Relaxed point defects in La2SnO5 (Pnma)

Each is one defect in a periodic cell, named by the atoms that it adds and removes. Nearby atoms may have rearranged, and its site needn't be the most stable one. Unless it was free, the lattice is the bulk crystal's, which may come from another functional.

One O vacancy (La24O59Sn12, charge +2), loosely relaxed in r2SCAN:
95
Lattice="-11.1847 0 0 0 0 -11.7977 0 -11.9185 0" pbc="T T T"
O -8.698 -10.925 -11.261
O -8.659 -6.98 -11.237
O -8.659 -2.952 -11.238
La -7.052 -8.963 -11.036
La -7.069 -4.966 -11.018
La -7.052 -0.971 -11.038
O -5.652 -10.926 -10.604
O -5.692 -6.976 -10.59
O -5.693 -2.957 -10.591
O -2.673 -6.94 -10.457
O -2.675 -2.993 -10.457
O -2.608 -10.927 -10.45
Sn -2.051 -8.918 -10.427
Sn -2.026 -4.966 -10.417
Sn -2.051 -1.016 -10.425
O -0.172 -8.875 -9.878
O -0.171 -1.057 -9.879
O -0.164 -4.966 -9.797
La -10.208 -10.926 -9.306
La -10.03 -6.94 -9.187
La -10.03 -2.992 -9.187
O -8.586 -4.965 -9.04
O -8.575 -9.183 -8.883
O -8.577 -0.755 -8.885
O -2.965 -8.934 -8.637
O -2.969 -4.966 -8.636
O -2.966 -0.998 -8.636
La -4.345 -10.924 -8.523
La -4.375 -6.935 -8.52
La -4.377 -2.999 -8.52
O -5.754 -4.968 -7.872
O -5.708 -8.947 -7.841
O -5.71 -0.986 -7.848
Sn -7.541 -8.752 -7.268
Sn -7.61 -4.966 -7.275
Sn -7.542 -1.181 -7.269
O -8.269 -6.913 -7.229
O -8.268 -3.02 -7.223
O -11.131 -10.925 -7.066
O -0.048 -6.946 -7.091
O -0.05 -2.986 -7.09
La -1.45 -8.925 -6.661
La -1.468 -4.967 -6.674
La -1.448 -1.007 -6.662
O -2.992 -10.926 -6.439
O -3.023 -6.957 -6.444
O -3.022 -2.974 -6.444
O -8.176 -9.206 -5.49
O -8.171 -0.719 -5.493
O -8.16 -4.967 -5.359
La -9.777 -6.929 -5.088
La -9.778 -3.005 -5.088
La -9.899 -10.927 -4.897
O -11.151 -8.881 -4.693
O -11.102 -4.965 -4.712
O -11.152 -1.054 -4.692
O -2.925 -8.934 -4.551
O -2.923 -4.966 -4.563
O -2.925 -0.999 -4.551
Sn -3.527 -10.925 -4.51
Sn -3.56 -6.948 -4.518
Sn -3.561 -2.985 -4.517
O -5.438 -6.96 -3.964
O -5.439 -2.974 -3.965
O -5.38 -10.927 -3.882
La -6.737 -8.956 -3.285
La -6.769 -4.967 -3.302
La -6.738 -0.982 -3.284
O -8.198 -6.978 -3.187
O -8.201 -2.957 -3.189
O -8.134 -10.927 -3.149
O -2.585 -10.926 -2.726
O -2.633 -6.944 -2.726
O -2.633 -2.989 -2.727
La -1.205 -8.912 -2.595
La -1.197 -4.967 -2.595
La -1.205 -1.02 -2.593
O -10.928 -10.926 -2.212
O -10.996 -6.942 -2.011
O -10.995 -2.993 -2.014
Sn -9.135 -10.926 -1.405
Sn -9.138 -6.959 -1.391
Sn -9.139 -2.974 -1.391
O -8.507 -8.941 -1.344
O -8.508 -4.966 -1.344
O -8.507 -0.991 -1.345
O -5.556 -8.944 -1.181
O -5.536 -4.969 -1.178
O -5.554 -0.988 -1.182
La -4.128 -10.925 -0.784
La -4.151 -6.944 -0.768
La -4.154 -2.993 -0.769
O -2.577 -8.938 -0.545
O -2.55 -4.968 -0.54
O -2.578 -0.998 -0.544

One O vacancy (La24O59Sn12, charge +1, atomic moments summing to 0.6 μB), loosely relaxed in r2SCAN:
95
Lattice="-11.1847 0 0 0 0 -11.7977 0 -11.9185 0" pbc="T T T"
O -8.688 -10.925 -11.262
O -8.641 -6.969 -11.24
O -8.641 -2.964 -11.239
La -7.05 -8.952 -11.016
La -7.058 -4.966 -11.02
La -7.05 -0.981 -11.016
O -5.658 -10.927 -10.611
O -5.679 -6.96 -10.612
O -5.679 -2.973 -10.611
O -2.685 -6.943 -10.455
O -2.685 -2.99 -10.455
O -2.641 -10.926 -10.449
Sn -2.065 -8.92 -10.42
Sn -2.025 -4.966 -10.408
Sn -2.064 -1.013 -10.42
O -0.185 -8.891 -9.884
O -0.184 -1.042 -9.884
O -0.166 -4.966 -9.785
La -10.183 -10.925 -9.301
La -9.999 -6.961 -9.178
La -10 -2.974 -9.176
O -8.625 -9.1 -8.978
O -8.591 -4.967 -9.037
O -8.625 -0.831 -8.975
O -2.97 -8.939 -8.627
O -2.966 -4.966 -8.627
O -2.969 -0.994 -8.627
La -4.391 -10.925 -8.509
La -4.401 -6.939 -8.512
La -4.399 -2.994 -8.513
O -5.741 -8.911 -7.932
O -5.752 -4.967 -7.888
O -5.741 -1.023 -7.932
Sn -7.588 -8.953 -7.273
Sn -7.61 -4.968 -7.285
Sn -7.588 -0.986 -7.272
O -8.196 -6.984 -7.244
O -8.197 -2.953 -7.243
O -11.146 -10.926 -7.06
O -0.044 -6.953 -7.092
O -0.045 -2.979 -7.091
La -1.457 -8.922 -6.661
La -1.455 -4.966 -6.67
La -1.457 -1.01 -6.66
O -3.002 -10.925 -6.432
O -3.022 -6.956 -6.439
O -3.022 -2.977 -6.438
O -8.214 -9.091 -5.391
O -8.153 -4.968 -5.373
O -8.214 -0.842 -5.393
La -9.726 -6.952 -5.132
La -9.728 -2.985 -5.131
La -9.869 -10.925 -4.903
O -11.162 -8.893 -4.695
O -11.09 -4.968 -4.719
O -11.16 -1.042 -4.694
O -2.917 -4.966 -4.56
Sn -3.534 -10.925 -4.504
O -2.934 -8.934 -4.545
Sn -3.554 -6.946 -4.513
Sn -3.554 -2.986 -4.513
O -2.933 -0.998 -4.545
O -5.387 -10.926 -3.879
O -5.425 -6.951 -3.939
O -5.426 -2.981 -3.939
La -6.748 -8.946 -3.281
La -6.772 -4.966 -3.294
La -6.749 -0.987 -3.28
O -8.197 -6.963 -3.175
O -8.198 -2.97 -3.176
O -8.129 -10.926 -3.139
O -2.583 -10.926 -2.725
O -2.617 -6.941 -2.728
O -2.617 -2.991 -2.729
La -1.198 -8.912 -2.596
La -1.172 -4.966 -2.606
La -1.197 -1.021 -2.596
O -10.922 -10.926 -2.21
O -11.003 -6.946 -1.978
O -11.003 -2.988 -1.977
Sn -9.129 -10.926 -1.4
Sn -9.139 -6.957 -1.384
Sn -9.139 -2.976 -1.383
O -8.511 -8.938 -1.342
O -8.512 -4.966 -1.338
O -8.511 -0.995 -1.341
O -5.541 -8.937 -1.179
O -5.533 -4.967 -1.188
O -5.542 -0.996 -1.179
La -4.137 -10.927 -0.781
La -4.143 -6.935 -0.768
La -4.144 -2.999 -0.768
O -2.576 -8.938 -0.546
O -2.535 -4.967 -0.537
O -2.575 -0.997 -0.546

One La vacancy (La23O60Sn12, charge -3), loosely relaxed in r2SCAN:
95
Lattice="-11.1847 0 0 0 0 -11.7977 0 -11.9185 0" pbc="T T T"
O -8.569 -10.922 -11.236
O -8.574 -6.934 -11.236
O -8.572 -2.992 -11.237
La -7.048 -8.939 -10.994
La -7.028 -4.964 -11.005
La -7.047 -0.987 -10.995
O -5.627 -10.923 -10.619
O -5.629 -6.942 -10.611
O -5.629 -2.986 -10.611
O -2.673 -10.925 -10.466
O -2.661 -6.949 -10.465
O -2.661 -2.981 -10.465
Sn -2.034 -8.944 -10.43
Sn -2.04 -4.965 -10.438
Sn -2.033 -0.986 -10.429
O -0.137 -8.918 -9.98
O -0.136 -1.01 -9.98
O -0.155 -4.966 -9.937
La -10.02 -10.924 -9.161
La -10.021 -6.952 -9.226
La -10.02 -2.981 -9.228
O -8.624 -8.915 -9.07
O -8.597 -4.965 -9.117
O -8.623 -1.015 -9.071
O -2.964 -8.932 -8.642
O -2.941 -4.964 -8.632
O -2.962 -0.996 -8.64
La -4.403 -10.923 -8.521
La -4.389 -6.954 -8.524
La -4.388 -2.974 -8.525
O -5.774 -8.902 -8.02
O -5.774 -1.027 -8.019
O -5.771 -4.964 -7.947
O -8.076 -10.925 -7.449
O -0.339 -10.924 -7.372
Sn -7.618 -8.957 -7.31
O -8.284 -6.932 -7.34
Sn -7.64 -4.965 -7.341
O -8.284 -2.998 -7.34
Sn -7.618 -0.973 -7.311
O -0.101 -6.923 -7.168
O -0.1 -3.005 -7.174
La -1.436 -8.963 -6.615
La -1.451 -4.96 -6.635
La -1.433 -0.968 -6.611
O -3.118 -10.925 -6.405
O -3.091 -6.944 -6.415
O -3.093 -2.984 -6.415
O -7.879 -8.754 -5.381
O -8.047 -4.962 -5.389
O -7.88 -1.178 -5.381
La -9.678 -6.991 -5.182
La -9.686 -2.937 -5.184
O -0.155 -8.523 -4.66
O -11.05 -4.968 -4.719
O -0.153 -1.403 -4.658
Sn -3.578 -10.925 -4.468
O -3.002 -8.943 -4.517
Sn -3.545 -6.952 -4.472
O -2.887 -4.965 -4.532
Sn -3.543 -2.978 -4.472
O -2.999 -0.987 -4.516
O -5.408 -10.924 -3.813
O -5.385 -6.899 -3.802
O -5.382 -3.029 -3.798
La -6.834 -8.959 -3.291
La -6.803 -4.965 -3.272
La -6.835 -0.97 -3.29
O -8.267 -6.936 -3.149
O -8.268 -2.993 -3.15
O -8.006 -10.924 -2.937
O -2.554 -10.923 -2.734
O -2.578 -6.948 -2.71
O -2.577 -2.981 -2.71
La -1.125 -8.93 -2.597
La -1.144 -4.964 -2.613
La -1.122 -0.999 -2.598
O -11.067 -10.922 -1.76
O -11.069 -6.903 -1.78
O -11.069 -3.027 -1.778
Sn -9.163 -10.924 -1.348
O -8.588 -8.906 -1.292
Sn -9.167 -6.941 -1.348
O -8.522 -4.964 -1.311
Sn -9.168 -2.988 -1.348
O -8.589 -1.023 -1.293
O -5.543 -4.964 -1.172
O -5.543 -8.92 -1.148
O -5.544 -1.011 -1.148
La -4.163 -10.927 -0.805
La -4.15 -6.958 -0.799
La -4.15 -2.971 -0.8
O -2.582 -4.966 -0.559
O -2.608 -8.941 -0.544
O -2.606 -0.992 -0.544

One La vacancy (La23O60Sn12, charge -2, atomic moments summing to 0.9 μB), loosely relaxed in r2SCAN:
95
Lattice="-11.1847 0 0 0 0 -11.7977 0 -11.9185 0" pbc="T T T"
O -8.581 -10.922 -11.237
O -8.581 -6.935 -11.23
O -8.582 -2.993 -11.231
La -7.038 -8.942 -11.009
La -7.026 -4.963 -11.001
La -7.043 -0.986 -11.013
O -5.627 -10.926 -10.62
O -5.633 -6.945 -10.608
O -5.633 -2.98 -10.608
O -2.655 -10.924 -10.467
O -2.659 -6.947 -10.466
O -2.66 -2.983 -10.466
Sn -2.031 -8.938 -10.433
Sn -2.037 -4.965 -10.437
Sn -2.032 -0.991 -10.432
O -0.132 -8.912 -9.99
O -0.132 -1.019 -9.993
O -0.153 -4.965 -9.929
La -10.067 -10.926 -9.196
La -10.034 -6.948 -9.229
La -10.032 -2.982 -9.229
O -8.618 -8.95 -9.062
O -8.605 -4.965 -9.086
O -8.619 -0.983 -9.063
O -2.955 -8.927 -8.643
O -2.945 -4.964 -8.634
O -2.956 -1.001 -8.643
La -4.374 -10.921 -8.527
La -4.386 -6.955 -8.527
La -4.387 -2.973 -8.525
O -5.772 -8.926 -8.015
O -5.767 -4.965 -7.952
O -5.772 -1.001 -8.013
O -8.14 -10.924 -7.359
O -0.351 -10.923 -7.384
Sn -7.611 -8.941 -7.321
O -8.253 -6.944 -7.319
Sn -7.625 -4.965 -7.327
O -8.251 -2.986 -7.317
Sn -7.612 -0.989 -7.323
O -0.092 -6.925 -7.17
O -0.092 -3.004 -7.17
La -1.45 -8.952 -6.609
La -1.455 -4.965 -6.646
La -1.449 -0.975 -6.61
O -3.109 -10.924 -6.406
O -3.087 -6.946 -6.417
O -3.086 -2.983 -6.417
O -7.931 -8.794 -5.39
O -8.064 -4.966 -5.388
O -7.932 -1.132 -5.391
La -9.712 -6.979 -5.165
La -9.712 -2.952 -5.166
O -0.154 -8.536 -4.667
O -11.054 -4.964 -4.721
O -0.154 -1.395 -4.667
Sn -3.57 -10.924 -4.468
O -2.996 -8.942 -4.517
Sn -3.545 -6.952 -4.473
O -2.891 -4.965 -4.536
Sn -3.545 -2.978 -4.473
O -2.992 -0.988 -4.518
O -5.4 -10.926 -3.806
O -5.39 -6.908 -3.816
O -5.39 -3.019 -3.814
La -6.816 -8.959 -3.27
La -6.799 -4.964 -3.273
La -6.817 -0.971 -3.268
O -8.259 -6.942 -3.155
O -8.26 -2.989 -3.156
O -8.007 -10.925 -2.956
O -2.554 -10.925 -2.729
O -2.58 -6.948 -2.709
O -2.579 -2.981 -2.709
La -1.127 -8.935 -2.591
La -1.149 -4.964 -2.604
La -1.125 -0.997 -2.591
O -11.064 -10.924 -1.754
O -11.059 -6.908 -1.798
O -11.058 -3.023 -1.798
Sn -9.159 -10.924 -1.355
O -8.572 -8.908 -1.297
Sn -9.16 -6.942 -1.35
O -8.514 -4.965 -1.313
Sn -9.16 -2.988 -1.35
O -8.572 -1.021 -1.298
O -5.541 -8.92 -1.156
O -5.545 -4.966 -1.171
O -5.539 -1.006 -1.156
La -4.152 -10.92 -0.804
La -4.147 -6.954 -0.796
La -4.15 -2.979 -0.798
O -2.577 -4.966 -0.558
O -2.602 -8.937 -0.546
O -2.605 -0.994 -0.546

One Sn vacancy (La24O60Sn11, charge -4), loosely relaxed in r2SCAN:
95
Lattice="-11.1847 0 0 0 0 -11.7977 0 -11.9185 0" pbc="T T T"
O -8.741 -6.86 -11.21
O -8.741 -3.069 -11.209
La -7.185 -9.03 -11.117
La -7.187 -0.901 -11.118
La -7.059 -4.964 -11.022
O -8.475 -10.925 -10.946
O -5.591 -10.926 -10.577
O -5.658 -6.914 -10.594
O -5.657 -3.017 -10.594
O -2.624 -10.925 -10.409
Sn -2.028 -8.938 -10.381
O -2.673 -6.954 -10.435
Sn -2.062 -4.965 -10.402
O -2.674 -2.977 -10.435
Sn -2.029 -0.993 -10.381
O -0.2 -4.965 -9.822
O -0.185 -8.923 -9.747
O -0.185 -1.008 -9.749
La -9.932 -10.925 -9.202
La -10.006 -6.937 -9.187
La -10.006 -2.995 -9.187
O -8.565 -4.965 -9.054
O -8.603 -8.879 -9.017
O -8.602 -1.053 -9.018
O -3.027 -8.937 -8.635
O -3.019 -4.965 -8.634
O -3.027 -0.994 -8.634
La -4.454 -10.924 -8.496
La -4.448 -6.965 -8.518
La -4.449 -2.966 -8.517
O -5.748 -4.966 -7.857
O -5.758 -8.922 -7.777
O -5.758 -1.008 -7.775
O -8.191 -10.926 -7.284
Sn -7.648 -8.946 -7.255
Sn -7.617 -4.966 -7.29
Sn -7.649 -0.987 -7.255
O -8.24 -6.933 -7.244
O -8.24 -2.999 -7.243
O -0.112 -6.896 -7.127
O -0.112 -3.033 -7.127
O -0.124 -10.924 -7.04
La -1.433 -8.947 -6.683
La -1.501 -4.965 -6.66
La -1.433 -0.983 -6.682
O -3.053 -10.925 -6.436
O -3.08 -6.956 -6.439
O -3.08 -2.975 -6.438
O -8.216 -8.904 -5.359
O -8.103 -4.966 -5.372
O -8.217 -1.028 -5.359
La -9.722 -6.93 -5.144
La -9.723 -3.003 -5.143
La -9.787 -10.924 -4.817
O -11.165 -8.765 -4.779
O -11.166 -1.167 -4.776
O -11.155 -4.967 -4.72
O -2.898 -8.947 -4.561
O -2.945 -4.965 -4.557
O -2.896 -0.985 -4.559
Sn -3.554 -10.925 -4.497
Sn -3.56 -6.97 -4.5
Sn -3.56 -2.961 -4.5
O -5.412 -10.925 -3.951
O -5.429 -6.958 -3.939
O -5.429 -2.97 -3.938
O -8.068 -10.925 -3.344
O -8.259 -6.864 -3.253
La -6.757 -4.964 -3.318
O -8.261 -3.068 -3.252
La -6.885 -9.014 -3.226
La -6.887 -0.918 -3.224
O -11.103 -10.925 -2.839
O -2.687 -10.925 -2.686
O -2.624 -6.947 -2.726
O -2.623 -2.984 -2.726
La -1.099 -8.995 -2.647
La -1.189 -4.966 -2.612
La -1.1 -0.937 -2.644
O -10.998 -6.905 -1.962
O -10.999 -3.029 -1.96
Sn -9.112 -6.923 -1.4
Sn -9.113 -3.008 -1.398
O -8.303 -8.731 -1.33
O -8.418 -4.965 -1.345
O -8.307 -1.199 -1.33
O -5.412 -8.958 -1.176
O -5.483 -4.966 -1.195
O -5.413 -0.972 -1.175
La -4.137 -6.984 -0.768
La -4.139 -2.949 -0.769
La -4.113 -10.923 -0.741
O -2.454 -8.942 -0.518
O -2.536 -4.966 -0.532
O -2.456 -0.991 -0.518

One Sn vacancy (La24O60Sn11, charge -3, atomic moments summing to 0.8 μB), loosely relaxed in r2SCAN:
95
Lattice="-11.1847 0 0 0 0 -11.7977 0 -11.9185 0" pbc="T T T"
O -8.738 -6.885 -11.228
O -8.736 -3.044 -11.228
La -7.186 -9.035 -11.103
La -7.187 -0.895 -11.104
O -8.478 -10.924 -10.954
La -7.061 -4.965 -11.027
O -5.589 -10.925 -10.602
O -5.659 -6.911 -10.604
O -5.659 -3.019 -10.605
O -2.629 -10.925 -10.415
Sn -2.029 -8.94 -10.383
O -2.668 -6.954 -10.434
Sn -2.052 -4.965 -10.394
O -2.668 -2.977 -10.434
Sn -2.029 -0.992 -10.384
O -0.192 -4.965 -9.81
O -0.193 -8.926 -9.723
O -0.191 -1.006 -9.73
La -9.925 -10.926 -9.211
La -10.004 -6.942 -9.181
La -10.004 -2.991 -9.181
O -8.596 -8.874 -9.008
O -8.56 -4.966 -9.045
O -8.596 -1.059 -9.009
O -3.043 -8.937 -8.645
O -3.025 -4.965 -8.634
O -3.041 -0.994 -8.644
La -4.469 -10.925 -8.499
La -4.461 -6.963 -8.518
La -4.461 -2.967 -8.519
O -5.764 -8.926 -7.769
O -5.757 -4.965 -7.847
O -5.763 -1.005 -7.767
O -8.224 -10.926 -7.284
Sn -7.624 -4.966 -7.273
Sn -7.65 -8.953 -7.236
O -8.245 -6.945 -7.207
O -8.246 -2.987 -7.208
Sn -7.65 -0.979 -7.237
O -0.11 -6.906 -7.12
O -0.11 -3.024 -7.12
O -0.134 -10.925 -7.011
La -1.479 -8.936 -6.703
La -1.494 -4.965 -6.672
La -1.478 -0.994 -6.702
O -3.089 -10.925 -6.437
O -3.082 -6.95 -6.439
O -3.082 -2.981 -6.439
O -8.12 -4.965 -5.359
O -8.193 -8.964 -5.318
O -8.193 -0.969 -5.319
La -9.729 -6.935 -5.137
La -9.729 -2.996 -5.137
La -9.877 -10.925 -4.92
O -0.001 -8.787 -4.805
O 0 -1.145 -4.805
O -11.144 -4.966 -4.722
O -2.935 -8.951 -4.559
O -2.94 -4.965 -4.551
O -2.933 -0.98 -4.558
Sn -3.601 -10.925 -4.502
Sn -3.547 -6.966 -4.5
Sn -3.547 -2.964 -4.5
O -5.477 -10.924 -3.936
O -5.415 -6.95 -3.921
O -5.415 -2.978 -3.92
O -8.231 -6.868 -3.252
La -6.753 -4.965 -3.318
O -8.23 -3.063 -3.251
O -8.143 -10.924 -3.208
La -6.805 -8.907 -3.213
La -6.808 -1.023 -3.213
O -11.047 -10.925 -2.869
O -2.687 -10.925 -2.711
La -1.109 -8.997 -2.655
O -2.603 -6.95 -2.729
O -2.603 -2.981 -2.729
La -1.108 -0.935 -2.655
La -1.174 -4.966 -2.612
O -10.981 -6.928 -2
O -10.981 -3.005 -2
O -8.271 -8.75 -1.369
Sn -9.106 -6.931 -1.41
O -8.425 -4.965 -1.355
Sn -9.107 -2.999 -1.409
O -8.278 -1.178 -1.37
O -5.404 -8.942 -1.194
O -5.478 -4.964 -1.197
O -5.407 -0.99 -1.195
La -4.112 -6.971 -0.756
La -4.112 -2.959 -0.756
La -4.099 -10.927 -0.742
O -2.445 -8.947 -0.524
O -2.516 -4.966 -0.53
O -2.445 -0.987 -0.525

One interstitial O atom (La24O61Sn12, charge -2), loosely relaxed in r2SCAN:
97
Lattice="-11.1847 0 0 0 0 -11.7977 0 -11.9185 0" pbc="T T T"
O -8.617 -10.946 -11.26
O -8.616 -6.934 -11.262
O -8.626 -2.979 -11.247
La -7.052 -8.94 -11.071
La -7.008 -4.982 -10.912
La -7.008 -0.981 -10.913
O -5.629 -10.843 -10.722
O -5.626 -7.039 -10.724
O -5.641 -2.981 -10.674
O -2.676 -10.921 -10.496
O -2.674 -6.96 -10.496
O -2.63 -2.981 -10.538
Sn -2.005 -8.941 -10.443
Sn -2.075 -4.967 -10.439
Sn -2.074 -0.995 -10.437
O -0.206 -5.018 -9.863
O -0.206 -0.944 -9.859
O -0.147 -8.939 -9.831
La -9.956 -10.956 -9.166
La -9.954 -6.924 -9.171
La -10.14 -2.982 -9.224
O -8.567 -8.938 -9.127
O -8.627 -4.892 -9.047
O -8.627 -1.07 -9.043
O -2.934 -8.941 -8.659
O -3.017 -4.957 -8.657
O -3.018 -1.006 -8.656
La -4.436 -10.903 -8.589
La -4.434 -6.979 -8.59
La -4.537 -2.984 -8.475
O -5.929 -5.182 -8.426
O -5.928 -0.786 -8.419
O -5.767 -8.94 -7.931
O -8.26 -10.932 -7.275
Sn -7.636 -8.938 -7.337
O -8.253 -6.938 -7.276
Sn -7.54 -4.678 -7.318
Sn -7.538 -1.296 -7.316
O -8.846 -2.984 -7.225
O -0.102 -10.924 -7.106
O -0.099 -6.957 -7.107
O -0.342 -2.981 -7.128
O -6.327 -2.987 -6.938
La -1.462 -8.941 -6.69
La -1.529 -4.962 -6.689
La -1.53 -1.001 -6.689
O -3.117 -10.924 -6.461
O -3.115 -6.957 -6.461
O -3.128 -2.982 -6.411
O -8.096 -8.936 -5.38
O -8.087 -4.951 -5.396
O -8.086 -1.012 -5.399
La -9.656 -10.955 -5.236
La -9.656 -6.925 -5.234
La -9.811 -2.984 -5.097
O -11.078 -8.94 -4.743
O -11.126 -4.985 -4.721
O -11.124 -0.98 -4.722
O -2.916 -8.94 -4.574
Sn -3.558 -10.918 -4.522
Sn -3.558 -6.963 -4.522
O -2.961 -4.972 -4.544
Sn -3.579 -2.981 -4.485
O -2.961 -0.99 -4.545
O -5.412 -10.925 -3.897
O -5.411 -6.956 -3.896
O -5.343 -2.98 -3.634
La -6.794 -8.941 -3.313
La -6.786 -4.96 -3.285
La -6.785 -1.002 -3.284
O -8.219 -10.932 -3.184
O -8.217 -6.949 -3.184
O -8.208 -2.98 -3.177
O -2.563 -10.913 -2.773
O -2.562 -6.967 -2.774
O -2.533 -2.98 -2.761
La -1.125 -8.941 -2.643
La -1.162 -4.973 -2.61
La -1.162 -0.988 -2.612
O -10.982 -2.981 -1.991
O -11.018 -10.931 -1.922
O -11.017 -6.951 -1.924
Sn -9.138 -10.942 -1.388
O -8.532 -8.94 -1.361
Sn -9.137 -6.938 -1.388
O -8.514 -4.965 -1.364
Sn -9.119 -2.981 -1.371
O -8.513 -0.996 -1.364
O -5.52 -8.941 -1.271
O -5.526 -4.995 -1.188
O -5.527 -0.968 -1.188
La -4.133 -10.916 -0.825
La -4.132 -6.967 -0.826
La -4.173 -2.981 -0.842
O -2.516 -8.942 -0.577
O -2.57 -4.982 -0.582
O -2.568 -0.982 -0.581

One interstitial O atom (La24O61Sn12, charge -1, atomic moments summing to 0.9 μB), loosely relaxed in r2SCAN:
97
Lattice="-11.1847 0 0 0 0 -11.7977 0 -11.9185 0" pbc="T T T"
O -8.622 -10.944 -11.259
O -8.622 -6.935 -11.259
O -8.615 -2.981 -11.261
La -7.049 -8.941 -11.071
La -6.992 -4.991 -10.931
La -6.993 -0.971 -10.933
O -5.632 -10.85 -10.71
O -5.632 -7.033 -10.708
O -5.644 -2.981 -10.642
O -2.679 -10.922 -10.487
O -2.679 -6.959 -10.487
O -2.675 -2.981 -10.507
Sn -2.013 -8.94 -10.439
Sn -2.094 -4.964 -10.428
Sn -2.093 -0.998 -10.427
O -0.217 -5.008 -9.877
O -0.217 -0.955 -9.875
O -0.152 -8.941 -9.838
La -10.137 -2.983 -9.333
La -9.989 -10.95 -9.189
La -9.989 -6.932 -9.189
O -8.588 -8.941 -9.104
O -8.64 -4.888 -9.068
O -8.639 -1.077 -9.068
La -4.422 -10.899 -8.576
O -2.93 -8.94 -8.649
La -4.421 -6.98 -8.575
O -3.02 -4.951 -8.64
O -3.021 -1.011 -8.64
La -4.564 -2.982 -8.468
O -5.91 -0.775 -8.352
O -5.909 -5.188 -8.349
O -5.771 -8.94 -7.924
O -8.259 -10.957 -7.281
Sn -7.638 -8.941 -7.336
O -8.259 -6.925 -7.281
Sn -7.602 -4.824 -7.327
Sn -7.602 -1.139 -7.328
O -8.942 -2.981 -7.196
O -0.096 -10.935 -7.108
O -0.094 -6.944 -7.109
O -6.617 -2.982 -7.07
O -0.182 -2.982 -7.114
La -1.452 -8.939 -6.69
La -1.508 -4.979 -6.687
La -1.506 -0.985 -6.689
O -3.069 -10.933 -6.456
O -3.07 -6.949 -6.455
O -3.101 -2.981 -6.423
O -8.119 -8.94 -5.398
O -8.118 -4.946 -5.388
O -8.117 -1.017 -5.387
La -9.679 -10.949 -5.201
La -9.68 -6.932 -5.201
La -9.806 -2.982 -4.98
O -11.08 -8.941 -4.74
O -11.135 -4.992 -4.715
O -11.135 -0.972 -4.717
O -2.908 -8.94 -4.578
Sn -3.541 -10.917 -4.521
Sn -3.542 -6.963 -4.52
O -2.941 -4.972 -4.548
Sn -3.545 -2.981 -4.486
O -2.941 -0.989 -4.55
O -5.401 -10.921 -3.916
O -5.402 -6.958 -3.916
O -5.341 -2.98 -3.709
La -6.779 -8.941 -3.315
La -6.756 -4.97 -3.293
La -6.756 -0.991 -3.293
O -8.202 -10.929 -3.188
O -8.202 -6.952 -3.188
O -8.15 -2.98 -3.166
O -2.565 -10.913 -2.763
O -2.565 -6.967 -2.763
O -2.532 -2.98 -2.747
La -1.124 -8.94 -2.635
La -1.161 -4.981 -2.604
La -1.161 -0.98 -2.606
O -10.935 -2.981 -2.076
O -11.001 -10.929 -1.946
O -11.002 -6.953 -1.945
Sn -9.126 -10.939 -1.393
O -8.518 -8.94 -1.361
Sn -9.126 -6.941 -1.393
O -8.498 -4.967 -1.364
Sn -9.095 -2.98 -1.385
O -8.497 -0.994 -1.365
O -5.521 -8.942 -1.266
O -5.52 -4.994 -1.188
O -5.518 -0.971 -1.188
La -4.129 -10.91 -0.817
La -4.131 -6.974 -0.816
La -4.168 -2.984 -0.83
O -2.515 -8.941 -0.572
O -2.566 -4.974 -0.574
O -2.565 -0.991 -0.573
